Relaxed structures from a DFT study of these cases:
- the reaction Hf(NMe2)4 → HfC8H24N4(H)* (in which the surface's O-H bond parts, with what it took from the surface in brackets; Hf(NMe2)4 = tetrakis(dimethylamido)hafnium) at a full inhibitor layer of acetylacetone (enol) (bound by Hacac + OH* → C5H7O2* + H2O; 3.3 per nm²), less one molecule per cell, on amorphous HfO2 with 6.7 OH per nm²
- the reaction O-H* + Hf(NMe2)4 → O-Hf(NMe2)3* + HNMe2 (Hf(NMe2)4 = tetrakis(dimethylamido)hafnium) at a full inhibitor layer of acetylacetone (enol) (bound by Hacac + OH* → C5H7O2* + H2O; 3.3 per nm²), less one molecule per cell, on amorphous HfO2 with 6.7 OH per nm²
- tetrakis(dimethylamido)hafnium adsorbed on a full inhibitor layer of acetylacetone (enol) (bound by Hacac + OH* → C5H7O2* + H2O; 3.3 per nm²), less one molecule per cell, on amorphous HfO2 with 6.7 OH per nm²
- the reaction [C5H7O2]* + Hf(NMe2)4 → NMe2* + [C5H7O2]Hf(NMe2)3* (Hf(NMe2)4 = tetrakis(dimethylamido)hafnium) at a full inhibitor layer of acetylacetone (enol) (bound by Hacac + OH* → C5H7O2* + H2O; 3.3 per nm²), less one molecule per cell, on amorphous HfO2 with 6.7 OH per nm²
- the reaction Hf(NMe2)4 → HfC8H24N4(H)* (in which the surface's O-H bond parts, with what it took from the surface in brackets; Hf(NMe2)4 = tetrakis(dimethylamido)hafnium) at a full inhibitor layer of acetylacetone (enol) (bound by Hacac + OH* → C5H7O2* + H2O; 3.3 per nm²) on amorphous HfO2 with 6.7 OH per nm²
- the reaction [C5H7O2]* + Hf(NMe2)4 → NMe2* + [C5H7O2]Hf(NMe2)3* (Hf(NMe2)4 = tetrakis(dimethylamido)hafnium) at a full inhibitor layer of acetylacetone (enol) (bound by Hacac + OH* → C5H7O2* + H2O; 3.3 per nm²) on amorphous HfO2 with 6.7 OH per nm²
- tetrakis(dimethylamido)hafnium adsorbed on a full inhibitor layer of acetylacetone (enol) (bound by Hacac + OH* → C5H7O2* + H2O; 3.3 per nm²) on amorphous HfO2 with 6.7 OH per nm²
- the reaction O-H* + Hf(NMe2)4 → O-Hf(NMe2)3* + HNMe2 (Hf(NMe2)4 = tetrakis(dimethylamido)hafnium) at a full inhibitor layer of acetylacetone (enol) (bound by Hacac + OH* → C5H7O2* + H2O; 3.3 per nm²) on amorphous HfO2 with 6.7 OH per nm²

They can include metastable forms and reference structures, such as a clean host or a free molecule. Learned potentials proposed many of the starting structures, and made any amorphous part.

A slab (C23H56Hf29N4O66), relaxed in r2SCAN+rVV10 with the first 49 atoms held:
178
Lattice="11.0452 0 0 -0.3012 10.8186 0 0 0 32.5" pbc="T T F"
H 3.936 6.808 6
O 4.147 7.473 6.655
H 0.503 1.544 7.021
H 2.618 3.776 7.005
O 1.034 0.885 7.479
O 1.971 3.436 7.627
H 6.892 8.544 7.691
O 1.544 9.102 7.87
O 9.528 8.735 8.066
Hf 3.057 7.979 8.209
H 4.377 10.627 8.22
O 2.018 6.307 8.3
O 4.565 9.685 8.312
O 6.901 8.257 8.61
Hf -0.088 9.996 8.559
O 10.165 4.413 8.75
Hf 2.333 1.742 8.914
O 4.261 1.958 8.916
Hf 1.026 4.792 8.981
H 6.879 6.044 8.958
O 9.872 0.572 9.287
O 6.962 5.309 9.578
O 7.571 2.533 9.751
Hf 8.725 8.243 9.782
O 1.72 0.124 9.932
Hf 5.617 9.168 10.042
O 1.548 3.061 10.13
Hf 8.717 4.309 10.109
O 3.958 7.954 10.117
Hf 5.618 2.347 10.356
O 9.403 6.454 10.389
O 10.53 9.066 10.431
O 5.564 0.263 10.567
Hf 8.797 1.012 10.78
O 7.66 9.826 10.836
O 0.983 5.385 10.872
O 5.046 4.194 10.951
O 6.887 7.56 10.973
O 9.74 2.813 11.216
Hf 6.206 5.764 11.69
O 1.466 8.172 11.661
Hf 0.733 10.249 11.7
Hf -0.152 6.857 11.828
Hf 0.517 3.438 11.92
O 7.726 4.499 11.956
O 4.279 2.079 12.061
O 6.846 1.814 12.203
Hf 3.387 7.977 12.179
O 5.192 9.052 12.168
O 9.975 0.179 12.259
O 1.011 1.495 12.356
O 4.185 6.155 12.381
O 10.287 5.044 12.594
O 2.796 10.202 12.606
Hf 5.133 0.315 12.682
Hf 7.367 8.686 12.744
Hf 4.055 3.936 12.821
O 9.419 8.116 12.771
O 2.066 4.099 13.159
O 6.809 6.87 13.472
O 6.667 10.46 13.492
Hf 7.423 3.197 13.588
O 5.796 4.371 13.6
O 0.441 9.923 13.722
O 0.399 6.861 13.908
Hf 10.76 1.084 13.982
O -0.038 3.158 14.182
O 8.845 1.78 14.276
O 2.997 8.11 14.265
O 3.844 2.773 14.621
Hf 10.256 5.14 14.577
O 4.411 0.173 14.661
Hf 10.122 8.623 14.706
Hf 2.235 10.118 14.736
O 8.289 4.768 14.754
O 7.942 8.75 14.81
H 5.051 6.278 15.024
Hf 7.869 0.186 15.124
O 1.529 1.227 15.09
O 6.524 1.927 15.057
Hf 1.921 3.326 15.066
O 3.22 5.256 15.313
Hf 7.501 6.674 15.418
Hf 1.859 6.841 15.377
O 9.597 10.54 15.393
O 9.554 6.862 15.608
O 0.782 4.98 15.839
O 0.964 8.651 15.841
O 5.475 6.345 15.898
Hf 4.828 1.676 16.046
O 6.211 10.807 16.646
H 6.473 3.924 16.778
O 3.162 0.075 16.866
O 3.038 3.119 16.938
O 5.544 3.658 16.868
H 6.051 9.911 16.968
Hf 4.149 5.127 17.07
H 0.511 0.342 17.224
O 7.691 5.334 17.191
O 7.427 8.001 17.188
O 2.732 6.784 17.302
H 0.662 9.561 17.697
H 2.682 2.945 17.819
C 2.485 0.214 17.961
H 2.601 7.388 18.034
C 0.758 10.608 17.995
O 5.072 1.507 18.249
C 8.139 7.951 18.238
C 8.258 5.512 18.31
H 9.251 9.749 18.335
H 9.231 3.643 18.573
O 5.19 6.352 18.568
C 8.619 6.768 18.808
H 7.574 9.931 18.808
C 8.437 9.269 18.888
O 3.269 4.516 19.001
H 0.319 10.784 18.975
C 3.025 0.759 19.126
C 8.513 4.271 19.111
C 4.321 1.295 19.231
H 7.585 3.697 19.182
H 5.496 8.809 19.424
C 4.835 6.809 19.694
H 9.164 6.823 19.74
H 10.773 2.018 19.816
H 8.379 1.196 19.92
H 1.695 8.77 19.89
H 8.735 9.168 19.933
H 2.413 0.715 20.017
H 8.897 4.483 20.108
C 3.125 5.104 20.12
C 5.548 8.031 20.19
H -0.016 8.515 20.244
H 6.605 7.797 20.334
C 3.828 6.245 20.493
C 4.868 1.655 20.585
H 5.231 2.685 20.562
H 1.136 4.516 20.558
C 0.988 8.497 20.689
H 5.728 1.015 20.796
C 10.769 1.908 20.912
C 8.516 1.097 21.007
C 2.115 4.495 21.045
H 1.205 7.456 20.975
H 5.125 8.402 21.122
H 0.756 1.714 21.222
H 2.366 3.443 21.202
H 7.882 0.272 21.343
H 10.478 2.882 21.337
N 9.895 0.848 21.363
H 4.134 1.534 21.381
H 8.14 2.025 21.465
H 3.618 6.695 21.453
H 3.141 9.794 21.565
N 1.081 9.406 21.814
H 2.057 5.005 22.005
H 8.22 6.908 22.054
H 9.989 6.982 22.113
C 2.424 9.482 22.34
Hf 10.379 10.185 22.519
C 9.077 7.265 22.645
H 2.769 8.51 22.727
N 9.029 8.694 22.85
H 6.919 8.886 22.986
H 2.472 10.203 23.159
H 9.062 6.716 23.6
C 7.833 9.102 23.561
H 10.872 2.286 23.791
H 7.845 10.182 23.757
N 0.129 0.271 24.269
H 7.74 8.597 24.534
C 0.137 1.668 24.635
H 1.139 1.999 24.95
H 0.191 9.18 25.078
C 0.215 10.235 25.375
H 10.499 1.875 25.473
H 1.236 10.455 25.721
H 10.589 10.349 26.239

A slab (C23H56Hf29N4O66), relaxed in r2SCAN+rVV10 with the first 49 atoms held:
178
Lattice="11.0452 0 0 -0.3012 10.8186 0 0 0 32.5" pbc="T T F"
H 3.936 6.808 6
O 4.147 7.473 6.655
H 0.503 1.544 7.021
H 2.618 3.776 7.005
O 1.034 0.885 7.479
O 1.971 3.436 7.627
H 6.892 8.544 7.691
O 1.544 9.102 7.869
O 9.528 8.735 8.066
Hf 3.057 7.979 8.209
H 4.377 10.627 8.22
O 2.018 6.307 8.3
O 4.565 9.685 8.312
O 6.901 8.257 8.61
Hf -0.088 9.996 8.559
O 10.165 4.413 8.75
Hf 2.333 1.742 8.914
O 4.261 1.958 8.916
Hf 1.026 4.792 8.981
H 6.879 6.044 8.958
O 9.872 0.572 9.287
O 6.962 5.309 9.578
O 7.571 2.533 9.751
Hf 8.725 8.243 9.782
O 1.72 0.124 9.932
Hf 5.617 9.168 10.042
O 1.548 3.061 10.13
Hf 8.717 4.309 10.109
O 3.958 7.954 10.117
Hf 5.618 2.347 10.356
O 9.403 6.454 10.389
O 10.53 9.066 10.431
O 5.564 0.263 10.567
Hf 8.797 1.012 10.78
O 7.66 9.826 10.836
O 0.983 5.385 10.872
O 5.046 4.194 10.951
O 6.887 7.56 10.973
O 9.74 2.813 11.216
Hf 6.206 5.764 11.69
O 1.466 8.172 11.661
Hf 0.733 10.249 11.7
Hf -0.152 6.857 11.828
Hf 0.517 3.438 11.92
O 7.726 4.499 11.956
O 4.279 2.079 12.061
O 6.846 1.814 12.203
Hf 3.387 7.977 12.179
O 5.192 9.052 12.168
O 9.977 0.178 12.258
O 1.012 1.496 12.354
O 4.185 6.155 12.383
O 10.288 5.046 12.595
O 2.798 10.203 12.606
Hf 5.134 0.314 12.68
Hf 7.369 8.685 12.744
Hf 4.055 3.935 12.821
O 9.419 8.115 12.771
O 2.067 4.099 13.16
O 6.811 6.868 13.471
O 6.669 10.459 13.49
Hf 7.424 3.196 13.588
O 5.796 4.37 13.601
O 0.444 9.922 13.723
O 0.397 6.866 13.91
Hf 10.762 1.085 13.98
O -0.039 3.159 14.183
O 8.847 1.783 14.273
O 2.993 8.116 14.269
O 3.845 2.778 14.63
Hf 10.255 5.141 14.578
O 4.416 0.178 14.657
Hf 10.121 8.623 14.707
Hf 2.238 10.127 14.735
O 8.288 4.765 14.758
O 7.944 8.748 14.809
H 5.059 6.245 15.004
Hf 7.874 0.185 15.121
O 1.532 1.234 15.083
O 6.532 1.928 15.064
Hf 1.92 3.335 15.071
O 3.214 5.26 15.316
Hf 7.503 6.67 15.417
Hf 1.853 6.846 15.381
O 9.6 10.541 15.39
O 9.554 6.863 15.613
O 0.776 4.983 15.84
O 5.474 6.334 15.88
O 0.963 8.658 15.856
Hf 4.833 1.681 16.046
O 6.223 10.787 16.641
H 6.467 3.92 16.771
O 3.173 0.103 16.857
O 5.537 3.656 16.871
H 6.069 9.882 16.942
O 3.022 3.144 16.956
Hf 4.154 5.142 17.072
O 7.674 5.321 17.195
O 7.412 7.987 17.179
H 0.577 0.758 17.284
O 2.69 6.75 17.319
H 0.519 9.871 17.439
H 2.693 2.971 17.847
C 1.033 0.003 17.933
C 2.497 0.26 17.951
H 2.584 7.39 18.024
O 5.103 1.486 18.246
C 8.187 5.493 18.341
C 8.089 7.931 18.251
H 9.211 9.724 18.278
O 5.147 6.461 18.518
H 9.222 3.662 18.627
H 7.562 9.92 18.836
H 0.597 0.056 18.93
C 8.51 6.748 18.863
C 8.423 9.251 18.874
C 3.082 0.693 19.14
H 7.541 3.628 19.135
C 8.445 4.245 19.132
O 3.412 4.48 19.051
H 0.296 8.535 19.079
C 4.394 1.19 19.238
H 5.342 8.907 19.264
H 0.388 6.845 19.569
H 8.837 1.267 19.714
C 4.834 6.882 19.669
H 9.024 6.814 19.813
C 0.664 7.868 19.856
H 1.764 7.917 19.87
H 8.777 9.138 19.899
H 2.48 0.641 20.038
H 0.224 2.131 20.068
C 5.412 8.201 20.094
H 8.761 4.45 20.154
C 3.352 5.006 20.208
H 6.473 8.073 20.323
C 5.009 1.42 20.592
C 3.989 6.196 20.555
H 5.912 0.809 20.672
H 5.323 2.464 20.673
C 8.869 1.063 20.795
H 1.465 4.311 20.878
H 8.172 0.249 21.001
H 4.907 8.607 20.971
C 0.052 1.85 21.12
N 0.122 8.23 21.146
H 2.798 3.226 21.224
C 2.507 4.278 21.209
N 10.202 0.721 21.252
H 8.496 1.965 21.305
H 4.334 1.168 21.41
H 3.831 6.604 21.544
H 1.022 1.624 21.569
H 10.692 2.741 21.628
H -0.14 6.255 21.89
C 0.373 7.197 22.138
H 2.579 4.698 22.21
H 1.445 6.976 22.244
Hf 10.369 9.779 22.182
H 8.574 7.168 22.449
H 6.98 7.872 22.743
H 2.322 9.146 22.838
N 8.609 9.184 23.036
H 0.013 7.502 23.135
C 8.025 7.862 23.089
H 6.795 10.199 23.424
N 0.756 10.367 23.517
C 2.101 9.853 23.642
H 2.846 10.662 23.586
H 8.559 0.322 23.726
C 7.829 10.137 23.8
H 8.021 7.452 24.111
H 10.805 0.942 24.406
C 0.768 0.537 24.533
H 1.469 1.385 24.481
H 2.261 9.338 24.603
H 7.774 9.873 24.866
H 0.834 0.121 25.55

A slab (C23H56Hf29N4O66), relaxed in r2SCAN+rVV10 with the first 49 atoms held:
178
Lattice="11.0452 0 0 -0.3012 10.8186 0 0 0 32.5" pbc="T T F"
H 3.936 6.808 6
O 4.147 7.473 6.655
H 0.503 1.544 7.021
H 2.618 3.776 7.005
O 1.034 0.885 7.479
O 1.971 3.436 7.627
H 6.892 8.544 7.691
O 1.544 9.102 7.87
O 9.528 8.735 8.066
Hf 3.057 7.979 8.209
H 4.377 10.627 8.22
O 2.018 6.307 8.3
O 4.565 9.685 8.312
O 6.901 8.257 8.61
Hf -0.088 9.996 8.559
O 10.165 4.413 8.75
Hf 2.333 1.742 8.914
O 4.261 1.958 8.916
Hf 1.026 4.792 8.981
H 6.879 6.044 8.958
O 9.872 0.572 9.287
O 6.962 5.309 9.578
O 7.571 2.533 9.751
Hf 8.725 8.243 9.782
O 1.72 0.124 9.932
Hf 5.617 9.168 10.042
O 1.548 3.061 10.13
Hf 8.717 4.309 10.109
O 3.958 7.954 10.117
Hf 5.618 2.347 10.356
O 9.403 6.454 10.389
O 10.53 9.066 10.431
O 5.564 0.263 10.567
Hf 8.797 1.012 10.78
O 7.66 9.826 10.836
O 0.983 5.385 10.872
O 5.046 4.194 10.951
O 6.887 7.56 10.973
O 9.74 2.813 11.216
Hf 6.206 5.764 11.69
O 1.466 8.172 11.661
Hf 0.733 10.249 11.7
Hf -0.152 6.857 11.828
Hf 0.517 3.438 11.92
O 7.726 4.499 11.956
O 4.279 2.079 12.061
O 6.846 1.814 12.203
Hf 3.387 7.977 12.179
O 5.192 9.052 12.168
O 9.976 0.179 12.258
O 1.013 1.496 12.358
O 4.186 6.155 12.381
O 10.287 5.044 12.595
O 2.797 10.202 12.607
Hf 5.132 0.315 12.683
Hf 7.368 8.684 12.745
Hf 4.056 3.936 12.822
O 9.418 8.115 12.773
O 2.066 4.099 13.159
O 6.81 6.868 13.473
O 6.667 10.458 13.494
Hf 7.423 3.198 13.588
O 5.796 4.371 13.601
O 0.441 9.923 13.722
O 0.4 6.861 13.908
Hf 10.76 1.084 13.982
O -0.04 3.157 14.183
O 8.845 1.78 14.277
O 3 8.11 14.265
O 3.845 2.771 14.619
Hf 10.257 5.14 14.578
O 4.411 0.172 14.663
Hf 10.123 8.623 14.708
Hf 2.235 10.117 14.736
O 8.29 4.766 14.759
O 7.941 8.748 14.814
H 5.056 6.279 15.025
Hf 7.868 0.188 15.124
O 1.527 1.226 15.094
O 6.526 1.929 15.057
Hf 1.921 3.325 15.066
O 3.222 5.255 15.31
Hf 7.504 6.676 15.422
Hf 1.86 6.843 15.377
O 9.597 10.54 15.393
O 9.557 6.864 15.611
O 0.784 4.979 15.84
O 0.965 8.65 15.84
O 5.478 6.346 15.9
Hf 4.83 1.676 16.047
O 6.203 10.812 16.643
H 6.477 3.921 16.777
O 3.156 0.068 16.87
O 3.041 3.114 16.936
O 5.547 3.656 16.87
H 6.031 9.916 16.956
Hf 4.15 5.124 17.067
H 0.505 0.286 17.191
O 7.698 5.341 17.196
O 7.425 8.005 17.193
O 2.735 6.784 17.298
H 2.685 2.938 17.816
H 0.669 9.535 17.751
C 2.474 0.215 17.959
H 2.606 7.381 18.036
C 0.749 10.597 17.994
O 5.062 1.504 18.25
C 8.133 7.959 18.244
C 8.278 5.52 18.309
H 9.256 9.747 18.371
H 9.313 3.684 18.55
O 5.189 6.343 18.569
C 8.625 6.778 18.811
H 7.565 9.945 18.79
C 8.42 9.277 18.901
O 3.258 4.523 18.995
H 0.297 10.815 18.96
C 3.006 0.776 19.122
C 8.571 4.277 19.094
C 4.302 1.308 19.23
H 7.663 3.671 19.155
H 5.525 8.804 19.362
C 4.803 6.832 19.67
H 9.177 6.837 19.739
H 10.757 1.988 19.905
H 2.388 0.747 20.01
H 8.376 1.17 19.981
H 1.671 8.887 20.012
H 8.685 9.178 19.955
H 8.946 4.489 20.096
C 3.078 5.141 20.093
C 5.517 8.057 20.16
H -0.047 8.619 20.325
H 6.559 7.807 20.373
H 1.089 4.526 20.487
C 3.766 6.297 20.452
C 4.842 1.682 20.582
H 5.186 2.719 20.554
H 5.712 1.058 20.797
C 0.95 8.571 20.782
C 10.752 1.884 21.002
C 2.05 4.549 21.008
H 1.157 7.515 21.013
C 8.494 1.088 21.073
H 5.05 8.473 21.052
H 2.319 3.511 21.22
H 0.737 1.678 21.315
H 7.848 0.272 21.412
H 4.108 1.553 21.378
H 10.47 2.863 21.421
H 3.53 6.774 21.392
N 9.865 0.836 21.454
H 8.117 2.026 21.511
H 3.084 9.845 21.77
H 1.947 5.098 21.943
H 8.221 6.87 21.991
N 1.026 9.415 21.96
H 9.984 6.98 22.138
C 2.358 9.469 22.51
C 9.041 7.226 22.634
Hf 10.298 10.158 22.627
H 2.711 8.475 22.83
N 8.953 8.646 22.879
H 6.836 8.795 22.938
H 2.383 10.129 23.38
H 8.993 6.647 23.57
C 7.723 9.009 23.555
H 7.707 10.081 23.789
H 10.81 2.225 23.912
N 11.006 0.204 24.419
H 7.603 8.468 24.507
C -0.017 1.602 24.781
H 0.966 1.902 25.178
H -0.113 9.106 25.254
H 10.282 1.834 25.558
C -0.076 10.16 25.552
H 0.92 10.347 25.981
H 10.232 10.302 26.358

A slab (C15H32Hf28O66), relaxed in r2SCAN+rVV10 with the first 49 atoms held:
141
Lattice="11.0452 0 0 -0.3012 10.8186 0 0 0 30" pbc="T T F"
H 3.936 6.808 6
O 4.147 7.473 6.655
H 0.503 1.544 7.021
H 2.618 3.776 7.005
O 1.034 0.885 7.479
O 1.971 3.436 7.627
H 6.892 8.544 7.691
O 1.544 9.102 7.87
O 9.528 8.735 8.066
Hf 3.057 7.979 8.209
H 4.377 10.627 8.22
O 2.018 6.307 8.3
O 4.565 9.685 8.312
O 6.901 8.257 8.61
Hf -0.088 9.996 8.559
O 10.165 4.413 8.75
Hf 2.333 1.742 8.914
O 4.261 1.958 8.916
Hf 1.026 4.792 8.981
H 6.879 6.044 8.958
O 9.872 0.572 9.287
O 6.962 5.309 9.578
O 7.571 2.533 9.751
Hf 8.725 8.243 9.782
O 1.72 0.124 9.932
Hf 5.617 9.168 10.042
O 1.548 3.061 10.13
Hf 8.717 4.309 10.109
O 3.958 7.954 10.117
Hf 5.618 2.347 10.356
O 9.403 6.454 10.389
O 10.53 9.066 10.431
O 5.564 0.263 10.567
Hf 8.797 1.012 10.78
O 7.66 9.826 10.836
O 0.983 5.385 10.872
O 5.046 4.194 10.951
O 6.887 7.56 10.973
O 9.74 2.813 11.216
Hf 6.206 5.764 11.69
O 1.466 8.172 11.661
Hf 0.733 10.249 11.7
Hf -0.152 6.857 11.828
Hf 0.517 3.438 11.92
O 7.726 4.499 11.956
O 4.279 2.079 12.061
O 6.846 1.814 12.203
Hf 3.387 7.977 12.179
O 5.192 9.052 12.168
O 9.976 0.18 12.26
O 1.012 1.496 12.36
O 4.185 6.155 12.379
O 10.287 5.043 12.596
O 2.796 10.202 12.606
Hf 5.131 0.314 12.682
Hf 7.366 8.684 12.747
Hf 4.056 3.938 12.821
O 9.417 8.116 12.773
O 2.066 4.098 13.156
O 6.808 6.87 13.478
O 6.666 10.458 13.492
Hf 7.423 3.197 13.587
O 5.798 4.372 13.599
O 0.441 9.924 13.721
O 0.397 6.861 13.905
Hf 10.761 1.083 13.984
O -0.037 3.157 14.184
O 8.846 1.781 14.276
O 3.002 8.11 14.259
O 3.845 2.769 14.614
Hf 10.257 5.14 14.579
O 4.409 0.168 14.666
Hf 10.122 8.622 14.708
Hf 2.231 10.116 14.741
O 8.289 4.77 14.758
O 7.94 8.749 14.817
H 5.05 6.303 15.043
Hf 7.87 0.186 15.124
O 1.53 1.222 15.099
O 6.524 1.926 15.054
Hf 1.922 3.323 15.062
O 3.221 5.251 15.301
Hf 7.502 6.675 15.426
Hf 1.863 6.845 15.367
O 9.599 10.539 15.396
O 9.555 6.863 15.611
O 0.787 4.981 15.84
O 0.965 8.652 15.833
O 5.478 6.35 15.917
Hf 4.828 1.673 16.041
O 6.22 10.807 16.647
H 6.472 3.931 16.786
O 3.167 0.062 16.882
O 3.047 3.102 16.928
O 5.542 3.665 16.866
H 6.077 9.915 16.987
Hf 4.134 5.117 17.064
H 0.515 0.108 17.23
O 7.705 5.331 17.203
O 7.434 7.998 17.212
O 2.775 6.829 17.261
H 2.669 2.926 17.799
H 0.773 9.428 17.89
C 2.498 0.201 17.98
H 2.637 7.409 18.011
C 0.799 10.507 18.054
O 5.077 1.513 18.236
C 8.166 7.948 18.249
H 9.153 9.814 18.19
C 8.288 5.506 18.314
H 9.356 3.688 18.556
O 5.164 6.269 18.623
C 8.646 6.763 18.815
O 3.111 4.58 18.944
C 8.498 9.271 18.878
H 7.597 9.877 18.986
H 0.342 10.763 19.008
C 3.017 0.82 19.12
H 7.694 3.632 19.122
C 8.589 4.257 19.091
C 4.309 1.366 19.217
H 5.496 8.78 19.405
C 4.708 6.834 19.66
H 9.214 6.817 19.734
H 9.002 9.167 19.839
H 2.399 0.814 20.007
C 2.84 5.277 19.974
H 8.937 4.462 20.102
H 0.776 4.873 20.204
C 5.48 8.009 20.18
C 3.543 6.426 20.334
H 6.516 7.711 20.349
C 4.831 1.83 20.548
H 5.031 2.902 20.485
H 5.784 1.336 20.748
C 1.689 4.788 20.801
H 1.828 3.727 21.018
H 5.052 8.419 21.092
H 3.244 6.963 21.223
H 4.139 1.634 21.366
H 1.568 5.345 21.728

A slab (C23H56Hf29N4O66), relaxed in r2SCAN+rVV10 with the first 49 atoms held:
178
Lattice="11.0452 0 0 -0.3012 10.8186 0 0 0 32.5" pbc="T T F"
H 3.936 6.808 6
O 4.147 7.473 6.655
H 0.503 1.544 7.021
H 2.618 3.776 7.005
O 1.034 0.885 7.479
O 1.971 3.436 7.627
H 6.892 8.544 7.691
O 1.544 9.102 7.869
O 9.528 8.735 8.066
Hf 3.057 7.979 8.209
H 4.377 10.627 8.22
O 2.018 6.307 8.3
O 4.565 9.685 8.312
O 6.901 8.257 8.61
Hf -0.088 9.996 8.559
O 10.165 4.413 8.75
Hf 2.333 1.742 8.914
O 4.261 1.958 8.916
Hf 1.026 4.792 8.981
H 6.879 6.044 8.958
O 9.872 0.572 9.287
O 6.962 5.309 9.578
O 7.571 2.533 9.751
Hf 8.725 8.243 9.782
O 1.72 0.124 9.932
Hf 5.617 9.168 10.042
O 1.548 3.061 10.13
Hf 8.717 4.309 10.109
O 3.958 7.954 10.117
Hf 5.618 2.347 10.356
O 9.403 6.454 10.389
O 10.53 9.066 10.431
O 5.564 0.263 10.567
Hf 8.797 1.012 10.78
O 7.66 9.826 10.836
O 0.983 5.385 10.872
O 5.046 4.194 10.951
O 6.887 7.56 10.973
O 9.74 2.813 11.216
Hf 6.206 5.764 11.69
O 1.466 8.172 11.661
Hf 0.733 10.249 11.7
Hf -0.152 6.857 11.828
Hf 0.517 3.438 11.92
O 7.726 4.499 11.956
O 4.279 2.079 12.061
O 6.846 1.814 12.203
Hf 3.387 7.977 12.179
O 5.192 9.052 12.168
O 9.977 0.163 12.239
O 1.01 1.498 12.36
O 4.154 6.147 12.377
O 10.283 5.047 12.588
O 2.807 10.181 12.607
Hf 5.166 0.32 12.675
Hf 4.003 3.96 12.755
O 9.398 8.11 12.761
Hf 7.346 8.686 12.765
O 2.023 4.161 13.178
O 6.78 6.861 13.47
Hf 7.387 3.198 13.632
O 5.756 4.359 13.582
O 6.618 10.42 13.586
O 0.451 9.877 13.713
O 0.413 6.892 13.894
Hf 10.697 1.05 13.953
O 10.956 3.131 14.193
O 8.812 1.79 14.288
O 3.057 8.109 14.313
O 4.367 0.373 14.584
O 3.747 3.008 14.601
Hf 10.328 5.148 14.551
O 8.341 4.755 14.729
Hf 10.109 8.597 14.686
Hf 2.265 10.172 14.707
O 7.953 8.684 14.83
O 1.49 1.147 15.029
Hf 1.826 3.182 15.081
Hf 7.864 0.201 15.219
O 6.491 1.936 15.226
O 9.593 10.518 15.326
Hf 7.519 6.656 15.387
Hf 1.87 6.96 15.476
O 9.589 6.816 15.598
H 4.894 7.237 15.583
O 0.999 5.006 15.71
O 0.952 8.647 15.909
Hf 4.637 1.881 16.049
O 5.583 6.88 16.16
O 3.319 0.062 16.731
H 6.098 3.938 16.7
O 5.137 3.863 16.818
O 2.671 2.705 16.922
O 3.125 6.358 16.857
O 6.982 10.517 17.027
O 7.328 5.327 17.112
H 7.159 9.579 17.232
H 9.192 3.4 17.272
O 7.798 7.877 17.333
H 2.821 3.432 17.556
H 0.724 9.827 17.59
H 0.987 0.751 17.777
Hf 4.747 5.776 17.825
O 5.37 1.387 17.98
C 8.284 5.161 17.973
C 2.593 10.785 17.964
C 8.704 3.747 18.192
C 1.131 10.651 18.176
H 7.826 3.111 18.326
C 8.553 7.564 18.296
H 0.665 7.012 18.43
H 9.923 9.149 18.463
C 8.894 6.229 18.601
H 2.173 7.944 18.599
C 5.079 0.564 18.894
O 3.31 4.44 18.855
C 3.785 0.019 19.018
H 9.398 3.634 19.025
C 1.329 7.522 19.141
C 9.132 8.703 19.073
H 8.373 9.472 19.214
H 0.883 10.552 19.231
O 6.001 4.747 19.367
H 9.612 6.043 19.381
O 4.525 6.985 19.37
H 7.105 0.474 19.462
H 1.289 3.249 19.611
H 2.341 5.879 19.647
H 0.769 8.321 19.618
C 6.134 0.264 19.906
C 3.384 3.624 19.853
H 2.268 1.825 20.006
H 9.547 8.398 20.032
H 3.184 10.42 19.973
C 2.124 2.889 20.208
H 0.161 5.301 20.191
N 1.838 6.602 20.166
H 6.818 7.668 20.161
H 5.773 10.042 20.232
C 5.778 3.97 20.329
C 4.525 3.39 20.598
H 7.629 2.981 20.687
H 5.99 0.895 20.787
C 0.753 5.917 20.874
C 6.944 3.643 21.222
C 7.029 7.777 21.224
H 1.902 2.994 21.272
H 0.089 6.645 21.346
Hf 3.911 7.339 21.256
H 4.44 2.721 21.444
H 7.487 4.563 21.448
H 7.505 8.757 21.395
H 7.78 7.015 21.502
H 1.367 10.348 21.485
H 1.176 5.28 21.647
H 1.048 8.61 21.608
N 3.071 9.143 21.889
N 5.815 7.639 21.982
C 1.657 9.42 22.01
H 3.898 0.371 22.073
H 6.638 3.153 22.144
H 4.878 10.033 22.49
C 3.805 10.21 22.54
H 5.233 4.957 22.84
N 3.435 6.028 22.801
H 1.363 9.559 23.063
H 1.653 7.055 23.273
H 3.836 4.041 23.436
C 4.3 5.041 23.398
C 6.086 7.772 23.398
H 6.551 8.744 23.63
H 3.52 10.305 23.6
C 2.316 6.29 23.681
H 6.784 6.996 23.752
H 1.706 5.389 23.867
H 5.167 7.692 23.981
H 4.557 5.309 24.436
H 2.656 6.647 24.668
